Relaxed point defects in Ga3O3N (R-3m)

Each is one defect in a periodic cell, named by the atoms that it adds and removes. Nearby atoms may have rearranged, and its site needn't be the most stable one. Unless it was free, the lattice is the bulk crystal's, which may come from another functional.

Ga in place of one O atom (Ga37N12O35, charge +4, atomic moments summing to 0.7 μB), loosely relaxed in r2SCAN:
84
Lattice="5.841 -6.7446 -4.8519 -2.9205 8.4307 -4.8519 5.841 6.7446 4.8519" pbc="T T T"
Ga 4.349 -2.47 -7.283
Ga 1.435 2.54 -7.208
Ga 4.404 2.493 -7.205
Ga 5.893 5.1 -7.228
N 2.899 1.71 -6.285
O 4.253 -0.908 -5.98
O 5.841 1.743 -6.043
O 1.343 4.206 -6.013
O 4.452 4.168 -6.047
Ga 5.835 -0.042 -5.303
Ga 2.927 5.046 -5.299
Ga 5.822 3.37 -4.861
Ga -0.02 3.392 -4.817
Ga 2.956 8.38 -4.833
Ga 8.73 8.407 -4.837
Ga 4.57 -3.557 -4.476
Ga 2.897 1.743 -4.385
Ga -0.006 6.765 -4.379
Ga 5.845 6.765 -4.403
O 5.81 -5.003 -3.751
O 4.437 2.573 -3.661
O 7.214 2.577 -3.67
O 5.821 5.002 -3.698
O -1.544 7.648 -3.657
O 1.508 7.669 -3.68
O 4.357 7.698 -3.654
O 7.347 7.687 -3.651
O 2.935 10.049 -3.671
O 7.488 -2.442 -3.65
O 2.897 -0.037 -3.647
O 1.354 2.616 -3.61
O -0.034 5.006 -3.621
N -0.086 10.165 -3.454
N 5.963 10.27 -3.465
N 5.817 -0.062 -3.425
N 2.926 5.077 -3.394
N 8.715 5.081 -3.377
Ga 5.856 1.686 -2.481
Ga 4.398 4.254 -2.459
Ga 7.221 4.268 -2.481
Ga 7.295 -0.874 -2.434
Ga 1.429 -0.795 -2.414
Ga 4.387 -0.794 -2.385
Ga 1.441 4.283 -2.445
Ga 2.908 6.759 -2.406
Ga 8.719 6.781 -2.439
Ga 1.453 9.28 -2.413
Ga 4.339 9.285 -2.398
Ga 5.668 11.833 -2.301
N 2.92 -1.641 -1.462
N 5.831 3.374 -1.462
N 8.776 -1.65 -1.425
N 2.903 8.432 -1.435
N -0.056 3.348 -1.293
O 5.837 -1.636 -1.181
O 4.552 0.76 -1.212
O 7.18 0.771 -1.221
O 10.274 0.825 -1.157
O 1.525 5.838 -1.181
O 4.307 5.872 -1.183
O 7.269 5.924 -1.22
O 5.8 8.567 -1.191
O 1.381 10.913 -1.195
O 4.406 10.931 -1.168
O 1.401 0.896 -1.094
O 2.794 3.362 -1.075
O 8.859 3.438 -1.021
Ga 3.133 1.519 -0.461
Ga 8.644 1.545 -0.507
Ga 5.775 6.804 -0.43
Ga 2.864 11.819 -0.422
Ga 2.984 5.154 0.032
Ga 8.554 5.24 -0.036
Ga 1.21 2.868 0.133
Ga 5.835 3.385 0.431
Ga 2.902 8.458 0.449
O 4.348 4.271 1.189
O 7.367 4.295 1.186
O 2.926 6.722 1.206
O 4.426 9.37 1.225
N 5.83 6.781 1.463
Ga 4.378 5.914 2.432
Ga 5.769 8.449 2.41
O 5.857 5.148 3.688

Ga in place of one N atom (Ga37N11O36, charge +2), loosely relaxed in r2SCAN:
84
Lattice="5.841 -6.7446 -4.8519 -2.9205 8.4307 -4.8519 5.841 6.7446 4.8519" pbc="T T T"
Ga 4.511 2.484 -7.633
O 4.251 -0.752 -6.063
O 5.734 1.782 -6.078
O 1.541 4.046 -5.98
O 4.304 4.045 -5.978
Ga 2.908 2.456 -5.887
Ga 5.81 0.036 -5.272
Ga 2.922 5.165 -5.191
Ga 2.927 -1.644 -4.863
Ga 0.024 3.343 -4.838
Ga 5.813 3.344 -4.827
Ga 5.831 -3.318 -4.425
Ga 0.054 6.701 -4.419
Ga 5.788 6.713 -4.447
O 5.841 -5.142 -3.802
Ga 2.923 1.663 -3.847
O 4.31 -2.485 -3.675
O 7.364 -2.503 -3.665
O 7.236 2.559 -3.681
O 0.011 4.972 -3.684
O 5.827 4.984 -3.685
O -1.541 7.579 -3.731
O 1.516 7.644 -3.66
O 4.326 7.645 -3.666
O 7.38 7.579 -3.742
O 2.92 10.069 -3.659
O 2.929 -0.146 -3.539
O 1.306 2.601 -3.481
O 4.535 2.602 -3.469
N 0.086 10.171 -3.457
N 5.753 10.18 -3.482
N 5.833 0.009 -3.387
N 8.759 5.021 -3.448
N 2.921 5.088 -3.336
Ga 7.162 9.227 -2.8
Ga 8.758 6.691 -2.539
Ga 4.408 -0.875 -2.393
Ga 7.299 -0.835 -2.443
Ga 5.889 1.705 -2.374
Ga 7.306 4.222 -2.446
Ga 1.426 4.263 -2.37
Ga 4.415 4.265 -2.36
Ga 2.92 6.77 -2.391
Ga 1.488 9.301 -2.417
Ga 4.352 9.301 -2.426
N 8.738 -1.709 -1.468
N 2.953 -1.743 -1.428
N -0.057 3.425 -1.424
N 5.897 3.424 -1.403
N 2.92 8.449 -1.439
O 1.429 0.805 -1.181
O 4.457 0.813 -1.173
O 7.234 0.805 -1.179
O 10.25 0.797 -1.192
O 2.917 3.481 -1.17
O 8.764 3.5 -1.199
O 7.431 5.997 -1.207
O 5.949 8.53 -1.238
O 1.355 10.911 -1.175
O 4.481 10.906 -1.187
O 5.853 -1.589 -1.149
O 1.502 5.904 -1.149
O 4.331 5.908 -1.148
Ga 2.959 1.726 -0.483
Ga 8.726 1.742 -0.522
Ga 2.921 11.765 -0.474
Ga 5.869 6.782 -0.42
Ga 5.841 0.031 0.021
Ga 2.91 5.085 0.007
Ga 2.917 8.429 0.447
Ga 5.853 3.404 0.462
O 4.314 4.27 1.175
O 7.377 4.288 1.171
O 2.915 6.677 1.191
O 4.442 9.305 1.16
N 5.851 6.763 1.47
Ga 2.951 3.39 2.392
Ga 8.736 3.389 2.386
Ga 4.369 5.898 2.388
Ga 7.3 5.866 2.442
Ga 4.373 10.964 2.393
Ga 5.787 8.456 2.464
O 5.839 5.096 3.634
Ga 5.843 6.708 4.735

Ga in place of one N atom (Ga37N11O36, charge +4), relaxed in r2SCAN:
84
Lattice="5.841 -6.7446 -4.8519 -2.9205 8.4307 -4.8519 5.841 6.7446 4.8519" pbc="T T T"
O 2.931 3.256 -8.48
Ga 4.399 2.544 -7.285
Ga 5.869 5.088 -7.248
O 4.273 -0.819 -6.094
O 1.432 4.11 -6.094
O 5.766 1.744 -6.032
O 4.399 4.118 -6.023
Ga 5.823 -0.009 -5.291
Ga 2.907 5.045 -5.288
Ga 2.905 1.684 -5.137
Ga 5.838 3.368 -4.875
Ga 5.857 -3.367 -4.459
Ga 0.007 6.75 -4.466
Ga 5.841 6.753 -4.421
O 4.309 -2.491 -3.75
O 2.913 0.094 -3.772
O 1.55 2.475 -3.769
O 4.307 2.482 -3.755
O 7.392 -2.524 -3.722
O 7.22 2.54 -3.728
O 0.008 4.977 -3.742
O 5.839 4.983 -3.714
O 4.33 7.629 -3.693
O 1.504 7.657 -3.737
O -1.555 7.659 -3.636
O 7.414 7.651 -3.607
N 8.768 4.989 -3.482
N 5.777 10.152 -3.487
N 5.837 -0.025 -3.405
N 2.913 5.069 -3.399
N 0.016 10.133 -3.275
Ga 2.931 1.686 -2.637
Ga 8.771 6.637 -2.575
Ga 7.205 9.331 -2.575
Ga 4.436 -0.95 -2.464
Ga 5.927 1.672 -2.471
Ga 7.311 4.184 -2.488
Ga 1.41 4.314 -2.454
Ga 4.428 4.31 -2.458
Ga 2.928 6.76 -2.455
Ga 4.349 9.296 -2.489
Ga 7.313 -0.855 -2.449
Ga 1.483 9.268 -2.409
N 2.91 -1.682 -1.525
N 8.772 -1.671 -1.456
N 0.007 3.363 -1.516
N 5.837 3.37 -1.528
N 2.934 8.425 -1.486
O 4.289 0.888 -1.31
O 2.92 3.278 -1.305
O 5.83 -1.623 -1.19
O 7.211 0.798 -1.209
O 10.308 0.814 -1.173
O 1.525 0.884 -1.244
O 8.761 3.451 -1.247
O 1.52 5.859 -1.183
O 4.321 5.862 -1.187
O 7.419 5.942 -1.243
O 5.941 8.514 -1.234
O 1.394 10.916 -1.184
O 4.454 10.92 -1.243
Ga 8.737 1.703 -0.509
Ga 5.86 6.757 -0.464
Ga 2.928 11.775 -0.504
Ga 2.954 1.71 -0.195
Ga 8.759 5.059 -0.068
Ga 5.843 10.122 -0.068
Ga 5.861 -0.023 -0.018
Ga 2.921 5.098 -0.007
Ga 5.821 3.369 0.37
Ga 2.923 8.418 0.398
O 5.797 1.605 1.104
O 4.295 4.239 1.122
O 7.355 4.282 1.093
O 4.477 9.296 1.104
O 2.92 6.682 1.173
N 5.838 6.744 1.436
Ga 8.718 3.377 2.357
Ga 7.247 5.821 2.369
Ga 4.372 5.902 2.393
Ga 5.752 8.427 2.375
Ga 4.372 10.927 2.366
O 5.859 5.149 3.674
Ga 5.85 6.751 4.816

Ga in place of one N atom (Ga37N11O36, charge -2), loosely relaxed in r2SCAN:
84
Lattice="5.841 -6.7446 -4.8519 -2.9205 8.4307 -4.8519 5.841 6.7446 4.8519" pbc="T T T"
Ga 4.421 2.583 -7.495
Ga 4.382 -2.533 -7.271
Ga -0.005 5.06 -7.266
Ga 2.929 1.669 -6.154
O 1.323 4.322 -5.954
O 4.419 -1.035 -5.94
O 6.007 1.753 -5.948
O 4.531 4.352 -5.943
Ga 5.822 0.013 -5.269
Ga 2.918 5.037 -5.263
Ga 2.923 -1.647 -4.855
Ga 0.029 3.351 -4.861
Ga 5.803 3.35 -4.846
Ga 2.918 8.425 -4.836
Ga 5.815 -3.303 -4.464
Ga 0.039 6.703 -4.45
Ga 5.792 6.696 -4.486
Ga 2.92 1.691 -4.001
O 5.838 -5.078 -3.915
O -1.487 7.614 -3.913
O 7.313 7.599 -3.922
O 7.356 -2.486 -3.692
O -0.017 4.99 -3.654
O 1.526 7.615 -3.671
O 4.312 7.607 -3.687
O 2.918 10.036 -3.663
O 4.308 -2.511 -3.647
O 7.246 2.564 -3.64
O 5.854 4.985 -3.641
O 2.93 -0.15 -3.527
O 1.331 2.622 -3.542
O 4.511 2.609 -3.509
N 5.832 -0.004 -3.369
N 8.756 4.973 -3.45
N 2.925 5.06 -3.366
N 5.771 10.147 -3.444
N 0.069 10.161 -3.435
Ga 8.749 6.669 -2.654
Ga 7.249 9.309 -2.638
Ga 8.769 -3.361 -2.419
Ga 4.391 -0.89 -2.393
Ga 7.293 -0.85 -2.441
Ga 5.864 1.68 -2.388
Ga 4.411 4.242 -2.375
Ga 7.297 4.197 -2.396
Ga 1.431 4.254 -2.403
Ga 2.921 6.746 -2.415
Ga 1.459 9.264 -2.403
Ga 4.378 9.259 -2.413
N 8.761 -1.664 -1.512
N -0.012 3.381 -1.46
N 2.92 8.429 -1.46
N 2.92 -1.707 -1.447
N 5.854 3.344 -1.403
O 10.254 0.823 -1.254
O 5.848 -1.609 -1.159
O 1.427 0.825 -1.246
O 4.444 0.789 -1.159
O 7.235 0.79 -1.167
O 2.918 3.449 -1.17
O 8.764 3.436 -1.183
O 1.529 5.869 -1.16
O 4.31 5.864 -1.16
O 1.393 10.929 -1.182
O 4.439 10.916 -1.188
O 7.271 5.707 -1.099
O 5.681 8.493 -1.12
Ga 2.926 1.69 -0.456
Ga 8.754 1.691 -0.469
Ga 2.922 11.788 -0.478
Ga 5.864 6.754 -0.433
Ga 2.916 5.061 0.001
Ga 2.917 8.45 0.425
Ga 5.865 3.375 0.463
O 7.372 4.237 1.207
O 4.324 4.26 1.164
O 2.912 6.685 1.154
O 4.429 9.318 1.183
N 5.852 6.755 1.456
Ga 4.374 5.918 2.379
Ga 7.301 5.872 2.435
Ga 5.816 8.449 2.428
O 5.829 5.099 3.596
Ga 5.835 6.744 4.752

Ga in place of one N atom (Ga37N11O36, charge -4), loosely relaxed in r2SCAN:
84
Lattice="5.841 -6.7446 -4.8519 -2.9205 8.4307 -4.8519 5.841 6.7446 4.8519" pbc="T T T"
Ga 4.41 2.556 -7.512
Ga 4.382 -2.537 -7.263
Ga -0.001 5.057 -7.254
O 6.066 1.771 -5.987
O 1.3 4.335 -5.951
O 4.57 4.39 -5.983
O 4.409 -1.067 -5.94
Ga 3.027 1.729 -5.833
Ga 5.782 0.048 -5.299
Ga 2.935 4.998 -5.292
Ga 5.871 3.393 -4.904
Ga 2.973 8.377 -4.855
Ga 5.814 6.707 -4.519
Ga 5.829 -3.346 -4.443
Ga 0.014 6.73 -4.428
O 7.299 7.606 -3.856
O 5.799 -5.105 -3.849
O -1.526 7.588 -3.846
O 7.345 -2.464 -3.701
O 7.306 2.588 -3.652
O 5.899 5.043 -3.652
O 1.538 7.596 -3.68
O 4.33 7.603 -3.707
O 2.943 10.024 -3.673
O 4.329 -2.567 -3.619
O 2.906 -0.351 -3.584
O 1.169 2.701 -3.602
O 4.706 2.73 -3.596
O -0.051 5.032 -3.625
N 0.037 10.142 -3.598
Ga 2.935 1.696 -3.527
N 5.832 0.003 -3.408
N 8.752 5.036 -3.396
N 2.926 5.063 -3.404
N 5.821 10.111 -3.394
Ga 7.28 -0.857 -2.457
Ga 8.763 6.728 -2.482
Ga 1.44 9.272 -2.506
Ga 7.301 9.277 -2.474
Ga 4.389 -0.9 -2.403
Ga 5.883 1.689 -2.416
Ga 7.288 4.204 -2.409
Ga 1.425 4.258 -2.413
Ga 4.423 4.26 -2.406
Ga 2.907 6.743 -2.43
Ga 4.382 9.262 -2.421
N 8.766 -1.672 -1.546
N 2.917 8.442 -1.503
N 2.907 -1.705 -1.421
N 5.853 3.346 -1.398
N -0.014 3.363 -1.436
O 10.217 0.809 -1.251
O 5.875 -1.655 -1.195
O 1.241 0.711 -1.195
O 7.285 0.785 -1.188
O 8.757 3.417 -1.164
O 2.917 3.639 -1.153
O 1.495 5.917 -1.197
O 4.333 5.914 -1.199
O 1.411 10.938 -1.233
O 4.416 10.925 -1.165
O 4.602 0.693 -1.139
O 7.275 5.699 -1.101
O 5.678 8.505 -1.124
Ga 2.928 1.688 -0.866
Ga 8.764 1.675 -0.428
Ga 5.878 6.766 -0.445
Ga 2.903 11.796 -0.433
Ga 11.612 -0.036 -0.051
Ga 8.757 5.012 0.006
Ga 2.905 5.137 -0.021
Ga 5.806 10.139 -0.002
Ga 2.911 8.46 0.382
Ga 5.834 3.353 0.461
O 2.908 6.702 1.13
O 7.341 4.166 1.232
O 4.321 4.278 1.151
O 4.374 9.327 1.192
N 5.836 6.743 1.431
Ga 2.914 3.364 2.328
Ga 7.278 5.849 2.44
Ga 4.376 5.912 2.375
Ga 5.801 8.437 2.425
O 5.793 5.067 3.609

Ga in place of one N atom (Ga37N11O36, charge +3, atomic moments summing to 0.8 μB), loosely relaxed in r2SCAN:
84
Lattice="5.841 -6.7446 -4.8519 -2.9205 8.4307 -4.8519 5.841 6.7446 4.8519" pbc="T T T"
O 2.926 3.254 -8.482
Ga 4.405 2.534 -7.285
Ga 5.861 5.081 -7.251
O 4.276 -0.818 -6.095
O 1.429 4.12 -6.096
O 5.783 1.744 -6.026
O 4.403 4.127 -6.022
Ga 5.828 -0.006 -5.293
Ga 2.909 5.05 -5.292
Ga 2.889 1.691 -5.148
Ga 5.841 3.369 -4.875
Ga 5.855 -3.374 -4.451
Ga 0.006 6.751 -4.466
Ga 5.844 6.753 -4.419
O 2.914 0.08 -3.775
O 1.526 2.495 -3.764
O 4.321 2.493 -3.753
O 4.308 -2.494 -3.748
O 7.387 -2.523 -3.715
O 7.224 2.545 -3.721
O 0.005 4.978 -3.739
O 5.844 4.983 -3.71
O 4.33 7.626 -3.693
O 1.51 7.651 -3.733
O 7.412 7.648 -3.608
O -1.554 7.654 -3.647
N 8.769 4.989 -3.486
N 5.776 10.148 -3.489
N 5.84 -0.025 -3.405
N 2.914 5.071 -3.4
N 0.015 10.129 -3.292
Ga 2.93 1.691 -2.646
Ga 8.781 6.636 -2.583
Ga 7.204 9.331 -2.571
Ga 4.442 -0.949 -2.463
Ga 5.934 1.67 -2.468
Ga 7.314 4.19 -2.487
Ga 1.41 4.32 -2.451
Ga 4.428 4.32 -2.451
Ga 2.925 6.763 -2.451
Ga 4.351 9.291 -2.486
Ga 7.317 -0.858 -2.447
Ga 1.478 9.265 -2.409
N 2.914 -1.682 -1.531
N 8.771 -1.68 -1.453
N 0.008 3.364 -1.512
N 5.836 3.371 -1.528
N 2.932 8.429 -1.481
O 4.322 0.873 -1.296
O 2.923 3.309 -1.292
O 5.838 -1.625 -1.193
O 7.221 0.796 -1.21
O 10.294 0.808 -1.181
O 1.502 0.868 -1.24
O 8.761 3.457 -1.245
O 1.521 5.869 -1.183
O 4.324 5.873 -1.185
O 7.419 5.943 -1.25
O 5.924 8.516 -1.239
O 1.393 10.915 -1.188
O 4.456 10.92 -1.245
Ga 8.738 1.706 -0.512
Ga 5.86 6.761 -0.466
Ga 2.927 11.772 -0.509
Ga 2.95 1.702 -0.217
Ga 8.761 5.062 -0.065
Ga 5.842 10.12 -0.063
Ga 5.861 -0.02 -0.022
Ga 2.922 5.091 -0.012
Ga 5.82 3.365 0.375
Ga 2.922 8.416 0.402
O 5.798 1.605 1.112
O 4.299 4.237 1.128
O 7.354 4.278 1.09
O 4.467 9.298 1.113
O 2.92 6.677 1.173
N 5.84 6.744 1.437
Ga 8.722 3.374 2.354
Ga 7.243 5.814 2.373
Ga 4.369 5.895 2.393
Ga 5.743 8.426 2.381
Ga 4.373 10.932 2.365
O 5.846 5.14 3.666
Ga 5.846 6.748 4.809

Ga in place of one N atom (Ga37N11O36, charge +1, atomic moments summing to 0.8 μB), loosely relaxed in r2SCAN:
84
Lattice="5.841 -6.7446 -4.8519 -2.9205 8.4307 -4.8519 5.841 6.7446 4.8519" pbc="T T T"
Ga 4.55 2.41 -7.599
O 4.255 -0.74 -6.062
O 5.872 1.774 -6.028
Ga 2.901 2.345 -6.001
O 1.5 4.135 -5.956
O 4.372 4.16 -5.947
Ga 5.828 0.034 -5.266
Ga 2.927 5.15 -5.194
Ga 2.928 -1.631 -4.863
Ga 0.031 3.35 -4.848
Ga 5.812 3.352 -4.831
Ga 2.917 8.456 -4.828
Ga 5.766 6.692 -4.465
Ga 5.828 -3.346 -4.419
Ga 0.068 6.685 -4.44
Ga 2.925 1.691 -3.927
O 5.838 -5.15 -3.828
O -1.526 7.548 -3.786
O 7.361 7.541 -3.812
O 4.312 -2.479 -3.682
O 7.358 -2.504 -3.667
O 7.241 2.572 -3.66
O 0.002 4.973 -3.672
O 5.836 4.986 -3.664
O 1.517 7.638 -3.661
O 4.321 7.641 -3.67
O 2.921 10.065 -3.651
O 2.932 -0.122 -3.544
O 1.31 2.602 -3.485
O 4.531 2.604 -3.467
N 5.756 10.164 -3.477
N 5.833 0.013 -3.382
N 8.758 5.034 -3.441
N 0.085 10.157 -3.446
N 2.921 5.084 -3.33
Ga 7.123 9.143 -2.781
Ga 8.752 6.719 -2.552
Ga 2.939 -3.372 -2.447
Ga 8.745 -3.37 -2.429
Ga 4.409 -0.868 -2.395
Ga 7.294 -0.834 -2.442
Ga 5.886 1.711 -2.371
Ga 7.306 4.227 -2.435
Ga 1.427 4.26 -2.373
Ga 4.413 4.264 -2.358
Ga 2.918 6.765 -2.389
Ga 1.494 9.305 -2.394
Ga 4.347 9.305 -2.407
N 8.74 -1.693 -1.48
N 2.952 -1.733 -1.444
N -0.057 3.429 -1.422
N 5.894 3.427 -1.39
N 2.921 8.443 -1.436
O 1.435 0.809 -1.199
O 4.46 0.818 -1.167
O 7.231 0.814 -1.176
O 10.246 0.808 -1.212
O 2.918 3.47 -1.166
O 8.763 3.506 -1.192
O 7.424 6.002 -1.206
O 5.808 8.519 -1.196
O 1.369 10.929 -1.173
O 4.471 10.925 -1.188
O 5.851 -1.582 -1.149
O 1.508 5.888 -1.144
O 4.323 5.892 -1.141
Ga 2.954 1.717 -0.472
Ga 8.731 1.742 -0.515
Ga 2.923 11.785 -0.473
Ga 5.85 6.782 -0.418
Ga 2.908 5.074 0.013
Ga 2.917 8.44 0.449
Ga 5.854 3.406 0.474
O 4.306 4.259 1.186
O 7.388 4.285 1.173
O 2.912 6.681 1.184
O 4.437 9.32 1.172
N 5.85 6.762 1.466
Ga 4.371 5.897 2.384
Ga 7.306 5.872 2.433
Ga 4.372 10.972 2.4
Ga 5.789 8.462 2.455
O 5.841 5.112 3.625
Ga 5.845 6.734 4.734

Ga in place of one N atom (Ga37N11O36, charge -1, atomic moments summing to 0.8 μB), loosely relaxed in r2SCAN:
84
Lattice="5.841 -6.7446 -4.8519 -2.9205 8.4307 -4.8519 5.841 6.7446 4.8519" pbc="T T T"
Ga 4.449 2.594 -7.519
Ga 4.38 -2.504 -7.276
Ga 0.016 5.045 -7.274
Ga 3.016 1.711 -6.094
O 4.347 -0.916 -5.989
O 1.384 4.205 -6.001
O 2.922 6.815 -6.01
O 6.022 1.752 -5.937
O 4.536 4.352 -5.939
Ga 5.838 0.011 -5.265
Ga 2.923 5.042 -5.264
Ga 2.923 -1.653 -4.854
Ga 0.021 3.355 -4.861
Ga 5.809 3.351 -4.841
Ga 2.911 8.423 -4.838
Ga 5.758 6.678 -4.499
Ga 5.817 -3.325 -4.449
Ga 0.022 6.711 -4.436
Ga 2.911 1.686 -3.957
O 5.806 -5.106 -3.863
O -1.529 7.59 -3.867
O 7.293 7.585 -3.913
O 4.307 -2.504 -3.662
O 7.357 -2.499 -3.69
O -0.012 4.984 -3.668
O 1.514 7.622 -3.664
O 4.306 7.609 -3.689
O 2.918 10.036 -3.661
O 7.25 2.564 -3.635
O 5.855 4.983 -3.639
O 2.924 -0.154 -3.516
O 1.326 2.618 -3.533
O 4.511 2.605 -3.493
N 5.827 -0.005 -3.374
N 8.745 4.992 -3.449
N 2.921 5.055 -3.372
N 5.78 10.131 -3.449
N 0.081 10.165 -3.441
Ga 8.637 6.685 -2.665
Ga 7.205 9.215 -2.645
Ga 4.395 -0.892 -2.387
Ga 7.287 -0.852 -2.446
Ga 5.869 1.682 -2.381
Ga 4.412 4.247 -2.374
Ga 7.299 4.177 -2.399
Ga 1.431 4.257 -2.398
Ga 2.919 6.742 -2.42
Ga 1.468 9.262 -2.392
Ga 4.365 9.271 -2.42
N 8.761 -1.655 -1.515
N 2.937 8.423 -1.458
N 2.931 -1.731 -1.438
N -0.029 3.402 -1.449
N 5.859 3.358 -1.394
O 1.425 0.827 -1.228
O 4.446 0.791 -1.163
O 7.234 0.791 -1.167
O 10.258 0.825 -1.246
O 2.917 3.451 -1.175
O 8.767 3.452 -1.184
O 1.525 5.867 -1.163
O 4.317 5.867 -1.163
O 5.756 8.499 -1.166
O 1.398 10.929 -1.185
O 4.45 10.913 -1.191
O 7.319 5.776 -1.15
Ga 2.941 1.699 -0.464
Ga 8.748 1.697 -0.481
Ga 2.926 11.784 -0.484
Ga 5.86 6.751 -0.433
Ga 2.914 5.06 -0.001
Ga 2.914 8.446 0.427
Ga 5.859 3.375 0.469
O 7.379 4.241 1.197
O 4.321 4.263 1.165
O 2.909 6.683 1.152
O 4.434 9.322 1.171
N 5.858 6.76 1.451
Ga 2.937 3.391 2.435
Ga 4.374 5.924 2.371
Ga 7.299 5.859 2.443
Ga 5.803 8.458 2.43
O 5.829 5.103 3.602
Ga 5.838 6.746 4.747

Ga in place of one N atom (Ga37N11O36, charge -3, atomic moments summing to 0.8 μB), loosely relaxed in r2SCAN:
84
Lattice="5.841 -6.7446 -4.8519 -2.9205 8.4307 -4.8519 5.841 6.7446 4.8519" pbc="T T T"
Ga 4.432 2.558 -7.488
Ga 4.379 -2.508 -7.272
Ga 0.017 5.044 -7.268
O 4.337 -0.933 -6.003
O 6.055 1.766 -5.992
O 1.366 4.223 -6.004
O 4.56 4.37 -5.991
Ga 3.052 1.754 -5.785
Ga 5.813 0.041 -5.296
Ga 2.941 5.014 -5.288
Ga 5.873 3.39 -4.897
Ga 2.968 8.382 -4.855
Ga 5.788 6.695 -4.525
Ga 5.834 -3.368 -4.423
Ga 0 6.738 -4.415
O 7.289 7.591 -3.854
O 5.775 -5.13 -3.788
O -1.56 7.569 -3.791
O 7.349 -2.475 -3.699
O 7.305 2.584 -3.653
O 5.896 5.038 -3.657
O 1.53 7.6 -3.676
O 4.324 7.605 -3.708
O 2.939 10.027 -3.671
O 4.329 -2.557 -3.64
O 2.909 -0.346 -3.579
O 1.169 2.703 -3.593
O 4.702 2.724 -3.589
O -0.044 5.027 -3.64
N 0.035 10.136 -3.593
Ga 2.927 1.694 -3.472
N 5.833 -0.002 -3.409
N 8.743 5.035 -3.412
N 2.924 5.064 -3.404
N 5.813 10.106 -3.41
Ga 7.283 -0.858 -2.461
Ga 8.666 6.73 -2.528
Ga 7.252 9.208 -2.511
Ga 1.446 9.27 -2.5
Ga 4.393 -0.9 -2.4
Ga 5.885 1.69 -2.414
Ga 7.294 4.19 -2.417
Ga 1.428 4.258 -2.405
Ga 4.426 4.262 -2.406
Ga 2.911 6.744 -2.432
Ga 4.369 9.273 -2.426
N 8.766 -1.674 -1.545
N 2.924 8.439 -1.496
N 2.921 -1.73 -1.413
N -0.032 3.391 -1.421
N 5.863 3.361 -1.396
O 5.871 -1.656 -1.195
O 1.244 0.713 -1.176
O 7.282 0.788 -1.192
O 10.224 0.814 -1.241
O 8.762 3.437 -1.168
O 2.922 3.637 -1.152
O 1.5 5.911 -1.196
O 4.342 5.918 -1.198
O 5.729 8.512 -1.158
O 1.41 10.932 -1.234
O 4.431 10.922 -1.173
O 4.601 0.697 -1.141
O 7.317 5.763 -1.148
Ga 2.931 1.69 -0.839
Ga 8.757 1.685 -0.445
Ga 5.879 6.77 -0.44
Ga 2.906 11.789 -0.449
Ga 11.616 -0.034 -0.052
Ga 8.76 5.02 0.004
Ga 2.917 5.131 -0.018
Ga 5.807 10.139 0
Ga 2.913 8.455 0.388
Ga 5.835 3.355 0.462
O 2.91 6.696 1.133
O 7.35 4.174 1.219
O 4.325 4.276 1.156
O 4.379 9.331 1.187
N 5.843 6.748 1.436
Ga 2.919 3.364 2.33
Ga 7.283 5.839 2.444
Ga 4.379 5.912 2.375
Ga 5.792 8.448 2.431
O 5.8 5.071 3.614
